Relaxed crystal structures

Cs3OH(OH)2·2H2O (Amm2), relaxed in r2SCAN:
{"group": "Amm2", "cell": {"a": 3.465, "b": 13.669, "c": 8.428}, "sites": [["Cs", "2a", 0, 0, 0.336], ["Cs", "4d", 0, 0.3317, 0.4069], ["O", "4e", 0.5, 0.3374, 0.0442], ["O", "4e", 0.5, 0.1702, 0.1893], ["O", "2b", 0.5, 0, 0.7199], ["H", "4e", 0.5, 0.3968, 0.1131], ["H", "4e", 0.5, 0.2769, 0.1149], ["H", "4e", 0.5, 0.1703, 0.3036], ["H", "2a", 0, 0.5, 0.2047]]}

Cs3(OH)3·2H2O (Amm2), relaxed in r2SCAN:
{"group": "Amm2", "cell": {"a": 4.311, "b": 12.837, "c": 7.68}, "sites": [["Cs", "2a", 0, 0, 0.336], ["Cs", "4d", 0, 0.3252, 0.3703], ["O", "4e", 0.5, 0.3491, 0.0344], ["O", "4e", 0.5, 0.1633, 0.152], ["O", "2b", 0.5, 0, 0.7658], ["H", "4e", 0.5, 0.4027, 0.1292], ["H", "4e", 0.5, 0.276, 0.0917], ["H", "4e", 0.5, 0.1597, 0.2776], ["H", "2b", 0.5, 0, 0.8912]]}

Cs2(OH)2·H2O (Pmm2), relaxed in r2SCAN+rVV10:
{"group": "Pmm2", "cell": {"a": 4.202, "b": 4.302, "c": 7.428}, "sites": [["Cs", "1a", 0, 0, 0.315], ["Cs", "1b", 0, 0.5, 0.7787], ["O", "1c", 0.5, 0, -0.0284], ["O", "1d", 0.5, 0.5, 0.1643], ["O", "1c", 0.5, 0, 0.5814], ["H", "2h", 0.5, 0.1877, 0.0531], ["H", "1d", 0.5, 0.5, 0.294], ["H", "1c", 0.5, 0, 0.7113]]}

Cs3(OH)3·2H2O (Pm), relaxed in r2SCAN+rVV10:
{"group": "Pm", "cell": {"a": 4.39, "b": 4.167, "c": 11.534, "beta": 103.66}, "sites": [["Cs", "1a", 0.139, 0, 0.25], ["Cs", "1a", 0.8935, 0, 0.5949], ["Cs", "1a", 0.366, 0, 0.9149], ["O", "1b", -0.1173, 0.5, -0.0066], ["O", "1b", 0.5187, 0.5, 0.1292], ["O", "1b", 0.6889, 0.5, 0.3595], ["O", "1b", 0.3023, 0.5, 0.4904], ["O", "1b", 0.4371, 0.5, 0.7153], ["H", "1b", 0.0969, 0.5, 0.0407], ["H", "1b", 0.9062, 0.5, 0.4043], ["H", "1b", 0.6283, 0.5, 0.7773], ["H", "1b", 0.6918, 0.5, 0.0779], ["H", "1b", 0.6123, 0.5, 0.2174], ["H", "1b", 0.4735, 0.5, 0.4429], ["H", "1b", 0.3916, 0.5, 0.5809]]}

Cs3(OH)3·2H2O (Cm), relaxed in r2SCAN+rVV10:
{"group": "Cm", "cell": {"a": 8.041, "b": 4.411, "c": 12.098, "beta": 103.03}, "sites": [["Cs", "2a", 0, 0, 0], ["Cs", "2a", 0.1246, 0, 0.3586], ["Cs", "2a", 0.2442, 0, 0.7194], ["O", "2a", 0.3756, 0, 0.1959], ["O", "2a", 0.7115, 0, 0.1461], ["O", "2a", 0.8672, 0, 0.5089], ["O", "2a", 0.5353, 0, 0.5571], ["O", "2a", 0.6251, 0, 0.8633], ["H", "2a", 0.4885, 0, 0.1799], ["H", "4b", 0.7846, 0.189, 0.1693], ["H", "2a", 0.7575, 0, 0.5298], ["H", "4b", 0.4612, 0.188, 0.5376], ["H", "2a", 0.6564, 0, 0.9449]]}
